Relaxed surfaces of P2Se5 (P21/c)

Miller indices refer to the conventional cell with roughly a = 6.9 Å, b = 20.4 Å, c = 5.8 Å, beta = 114.2°. A slab's termination, or an adsorbate's site, needn't be the most stable one. Unless it was free, the lattice is the bulk crystal's, which may come from another functional.

A (100) slab (16 P and 40 Se atoms), relaxed in r2SCAN+rVV10:
56
Lattice="5.7684 0 0 0 20.4272 0 0 0 26.7632" pbc="T T F"
Se 0.601 3.885 6.924
Se 3.485 6.329 6.924
Se 2.332 2.203 6.965
Se 5.216 8.011 6.965
P 1.782 0.973 8.756
Se 5.302 1.122 8.757
P 5.178 3.39 8.755
P 2.294 6.823 8.755
Se 2.418 9.091 8.757
P 4.666 9.24 8.756
Se 0.723 12.494 9.81
Se 2.487 14.136 9.833
Se 5.372 16.505 9.833
Se 3.607 18.147 9.81
Se 0.704 3.913 10.539
Se 3.588 6.301 10.539
Se 2.32 2.127 10.615
Se 5.204 8.086 10.615
P 1.203 11.224 11.6
P 4.087 19.417 11.6
Se 3.459 11.337 11.686
P 3.619 13.604 11.696
P 0.735 17.037 11.696
Se 0.574 19.304 11.686
Se 5.318 2.142 13.292
Se 3.686 3.917 13.312
Se 0.801 6.296 13.312
Se 2.433 8.072 13.292
Se 0.66 12.355 13.471
Se 2.292 14.131 13.451
Se 5.176 16.51 13.451
Se 3.544 18.286 13.471
Se 2.518 1.123 15.078
P 2.358 3.391 15.067
P 5.242 6.823 15.067
Se 5.403 9.09 15.078
P 4.774 1.01 15.163
P 1.89 9.204 15.163
Se 3.657 12.341 16.148
Se 0.773 18.3 16.148
Se 5.273 14.127 16.224
Se 2.389 16.514 16.224
Se 3.49 3.922 16.93
Se 0.606 6.291 16.93
Se 5.254 2.28 16.953
Se 2.37 7.933 16.953
P 4.195 11.187 18.007
Se 0.675 11.336 18.006
P 0.799 13.604 18.008
P 3.683 17.037 18.008
Se 3.559 19.305 18.006
P 1.311 19.454 18.007
Se 3.645 12.417 19.798
Se 5.376 14.099 19.839
Se 2.492 16.542 19.839
Se 0.761 18.224 19.798

A (150) slab (24 P and 60 Se atoms), relaxed in r2SCAN+rVV10:
84
Lattice="5.7684 0 0 -2.5363 37.789 0 0 0 24.4837" pbc="T T F"
P 1.038 0.705 6.963
Se 3.285 0.681 7.07
Se -0.204 28.639 7.057
Se -2.013 36.312 7.054
Se 3.758 9.922 7.216
Se -0.238 17.7 7.241
P -0.758 19.883 7.174
Se 2.765 19.853 7.286
P 0.889 30.009 8.436
Se -0.231 35.408 8.405
P 2.577 11.294 8.518
Se 3.829 27.757 8.465
Se 3.755 16.781 8.591
Se -0.31 9.13 8.722
Se 0.51 1.663 8.923
Se -0.475 31.742 8.889
Se 3.882 13.07 8.989
P 0.918 37.249 8.977
Se -0.225 20.819 9.142
P 2.6 18.614 9.182
Se 2.132 0.643 10.384
Se 0.814 28.837 10.385
Se 2.527 34.067 10.403
Se 3.391 3.915 10.451
P 3.908 6.102 10.496
Se 2.598 10.147 10.481
P -1.432 28.647 10.467
Se -2.039 30.814 10.467
Se 0.391 6.048 10.605
Se -0.364 12.223 10.647
Se 0.989 15.442 10.557
Se 3.923 19.786 10.597
Se 2.629 23.053 10.625
P 2.054 25.226 10.633
P 4.838 10.046 10.681
Se -0.189 25.115 10.771
P -1.976 35.304 11.808
Se 5.066 2.975 11.909
Se 0.901 33.053 11.866
Se 2.666 14.44 11.972
P -0.269 16.631 12.008
Se 0.986 22.103 12.117
Se 2.524 37.084 12.367
P 0.548 4.767 12.475
Se 3.381 6.957 12.511
Se 0.981 18.423 12.575
Se 2.61 26.133 12.618
P -0.282 23.883 12.676
Se -2.069 34.072 13.713
Se 0.643 9.174 13.837
P 1.209 11.351 13.803
Se 2.123 1.611 13.887
Se 5.058 5.956 13.927
Se -0.113 15.35 13.878
P 1.456 33.961 13.85
Se 0.882 36.133 13.859
Se 3.449 11.251 14.003
P 2.139 15.296 13.988
Se 2.656 17.482 14.032
Se -0.219 28.373 14.017
P -0.826 30.539 14.016
Se 3.914 20.754 14.1
Se 0.983 25.119 14.081
Se 2.696 30.349 14.098
Se 0.503 0.579 15.342
P 3.446 2.784 15.302
Se 2.165 8.328 15.495
P 2.592 21.937 15.507
Se -0.232 19.734 15.561
Se -1.783 27.444 15.595
Se 0.588 12.268 15.762
Se 2.292 4.616 15.892
P 3.469 10.104 15.966
P 2.621 29.178 16.048
Se -0.319 31.429 16.018
Se 3.741 23.778 16.078
Se 3.282 1.545 17.198
Se 0.516 3.697 17.242
P 1.036 1.515 17.309
Se 2.289 11.476 17.268
Se 2.762 20.717 17.414
Se -0.245 22.875 17.43
Se 3.714 30.547 17.427
P -0.76 20.693 17.521

A (10-1) slab (16 P and 40 Se atoms), relaxed in r2SCAN+rVV10 with the first 28 atoms held:
56
Lattice="7.011 0 0 0 20.4272 0 0 0 26.8137" pbc="T T F"
Se 4.392 8.063 11.217
Se 1.355 12.375 11.394
Se 4.367 14.127 11.478
Se 0.613 3.921 11.652
P 6.479 11.184 11.701
Se 2.739 1.124 11.904
P 2.781 3.392 12.017
P 6.66 17.035 12.181
Se 6.702 19.304 12.294
P 2.962 9.243 12.497
Se 1.817 16.506 12.546
Se 5.075 6.3 12.72
Se 1.075 8.053 12.804
Se 5.049 12.364 12.981
Se 5.607 2.151 13.833
Se 2.57 18.266 14.01
Se 5.582 16.513 14.094
Se 1.828 6.292 14.268
P 0.683 19.457 14.316
Se 3.954 9.09 14.52
P 3.996 6.822 14.632
P 0.864 13.606 14.797
Se 0.906 11.337 14.909
P 4.177 0.971 15.113
Se 3.032 14.135 15.162
Se 6.29 3.914 15.335
Se 2.29 2.161 15.419
Se 6.265 18.276 15.596
Se 4.3 19.169 6.947
P 4.365 16.92 7.091
Se 6.535 16.512 7.494
Se 3.1 2.224 8.608
Se 0.194 18.445 8.76
P 5.269 19.563 8.947
Se 3.236 16.558 9
P 5.458 13.579 9.58
Se 5.491 11.327 9.68
P 1.727 1 9.88
Se 0.605 14.125 9.91
Se 3.845 3.946 10.128
Se 6.847 2.159 10.209
Se 3.898 18.443 10.346
Se 6.758 8.229 16.468
Se 3.809 12.372 16.604
Se 6.811 14.16 16.686
Se 3.04 3.911 16.904
P 1.919 11.214 16.934
Se 5.166 1.113 17.133
P 5.199 3.365 17.234
Se 0.409 6.344 17.814
P 5.388 9.349 17.867
Se 3.451 8.231 18.053
Se 0.545 12.437 18.206
Se 4.122 6.298 19.32
P 6.291 6.707 19.722
Se 6.356 8.955 19.867

A (130) slab (24 P and 60 Se atoms), relaxed in r2SCAN+rVV10:
84
Lattice="5.7684 0 0 -2.6755 27.9488 0 0 0 29.0703" pbc="T T F"
Se -0.146 27.392 6.975
Se 0.843 13.445 7.258
Se -1.906 26.22 8.113
Se 2.559 12.339 8.529
P 3.595 0.446 8.655
Se 0.665 6.802 8.847
P -0.316 14.493 8.848
Se 2.628 21.08 9.012
P 1.151 8.942 9.309
Se 3.406 8.906 9.406
Se 2.194 1.989 9.512
P 2.078 23.196 9.51
Se -0.169 23.091 9.613
Se 1.013 16.107 9.689
Se 2.43 5.595 9.962
Se 0.888 19.808 10.101
Se 0.858 26.77 10.247
P -1.386 26.545 10.28
Se -0.289 12.932 10.501
P 1.954 12.774 10.656
Se 0.673 0.685 10.844
P 3.595 7.245 10.943
Se 2.532 14.9 11.11
P -0.293 21.411 11.136
Se 0.638 9.363 11.462
Se 5.227 3.856 11.558
Se 3.879 18.037 11.698
Se 2.615 23.601 11.658
Se 2.3 8.052 12.615
Se 3.58 2.518 12.698
Se 1.012 22.212 12.803
Se -0.233 16.726 12.868
P 0.708 4.693 13.246
P 2.588 18.83 13.37
Se 3.663 11.18 13.479
Se -0.167 25.37 13.672
P 4.166 13.3 14.052
Se -0.562 6.289 14.211
Se 0.649 13.238 14.188
P -0.723 27.485 14.215
Se 2.793 27.346 14.278
Se -1.957 20.444 14.373
Se -0.44 9.934 14.698
Se 0.579 3.032 14.792
P 4.095 2.893 14.855
Se 2.722 17.139 14.882
Se -1.835 24.088 14.859
P -0.794 17.078 15.019
Se 3.539 5.008 15.398
Se -0.292 19.197 15.591
P 0.783 11.548 15.7
P 2.664 25.685 15.824
Se 3.604 13.651 16.202
Se 2.359 8.166 16.267
Se -0.209 27.86 16.372
Se 1.071 22.326 16.456
Se 0.756 6.777 17.412
Se -0.508 12.34 17.372
Se -1.856 26.522 17.513
Se 2.733 21.015 17.609
P 3.665 8.966 17.935
Se 0.839 15.478 17.96
P -0.224 23.133 18.128
Se 5.374 1.744 18.226
P 1.417 17.603 18.414
Se 3.66 17.446 18.569
Se 2.513 3.608 18.823
P 4.757 3.833 18.79
Se 2.483 10.569 18.969
Se 0.942 24.783 19.108
Se 2.358 14.27 19.381
Se 3.541 7.287 19.458
Se 3.852 0.44 19.558
P 1.294 7.182 19.56
Se -0.035 21.471 19.665
P 2.22 21.436 19.761
Se 0.743 9.298 20.059
P 3.687 15.885 20.222
Se 2.706 23.576 20.223
P 2.452 1.983 20.415
Se 0.812 18.039 20.541
Se 5.277 4.158 20.958
Se 2.528 16.932 21.812
Se 3.517 2.986 22.096
